Relaxed surfaces of ZnTiO3 (R3c)

Miller indices refer to the conventional cell with roughly a = 5.1 Å, c = 13.7 Å. A slab's termination, or an adsorbate's site, needn't be the most stable one. Unless it was free, the lattice is the bulk crystal's, which may come from another functional.

A (01-15) slab (30 O, 10 Ti and 10 Zn atoms), relaxed in r2SCAN with the first 18 atoms held:
50
Lattice="5.0828 0 0 2.5414 8.6506 0 0 0 26.0967" pbc="T T F"
Zn 5.083 1.109 11.148
Ti 2.541 6.448 11.386
O 6.642 8.025 11.414
O 5.738 3.162 11.75
O 4.178 7.064 12.015
Zn 2.541 3.568 12.314
Ti 2.541 0.256 12.552
O 3.523 1.833 12.58
O 1.887 5.621 12.916
O 0.905 0.872 13.181
Zn 5.083 6.026 13.481
Ti 5.083 2.715 13.718
O 4.101 4.292 13.746
O 5.738 8.08 14.082
O 1.637 3.33 14.347
Zn 2.541 8.485 14.647
Ti 2.541 5.173 14.885
O 3.523 6.751 14.912
O 2.594 6.278 6.99
O 1.003 0.665 7.704
Zn 5.383 2.442 7.897
Zn 2.906 4.683 7.9
Ti 2.609 7.714 8.011
O 2.157 2.962 8.341
O 4.732 4.186 8.308
O 5.967 8.284 8.464
Ti 2.661 1.305 9.01
O 3.27 7.005 9.539
O 4.282 2.016 9.637
Zn 5.149 7.248 10.001
Ti 4.991 4.099 10.21
O 6.082 5.57 10.307
O 1.905 0.791 10.58
O 3.442 4.63 10.91
O 4.449 1.902 15.249
Zn 2.553 2.021 15.462
O 6.015 5.752 15.512
Ti 5.095 7.596 16.115
O 1.56 0.56 16.23
O 3.199 4.257 16.43
O 6.691 8.308 16.614
Zn 5.066 4.731 16.932
Ti 5.035 1.117 17.494
O 5.953 3.106 17.539
O 4.661 6.58 17.554
Ti 2.545 3.604 18.077
O 3.57 2.105 18.161
Zn 3.1 6.884 18.686
O 0.431 0.104 18.815
O 2.638 5.105 19.026
